Relaxed structures from a DFT study of the gas-phase abstraction GeCl2 + SiH3 → GeCl + SiH3Cl

They can include metastable forms and fragments. Learned potentials proposed many of the starting structures.

The reactants' complex (2 Cl, 1 Ge, 3 H and 1 Si atoms, doublet), relaxed in ωB97X-D3(BJ):
7
pbc="F F F"
Cl 0.62 0.245 -2.695
Ge -0.808 -0.221 -1.144
Cl -2.11 1.497 -1.013
Si 0.405 -0.355 0.92
H -0.582 -0.605 1.997
H 1.12 0.926 1.133
H 1.355 -1.488 0.802
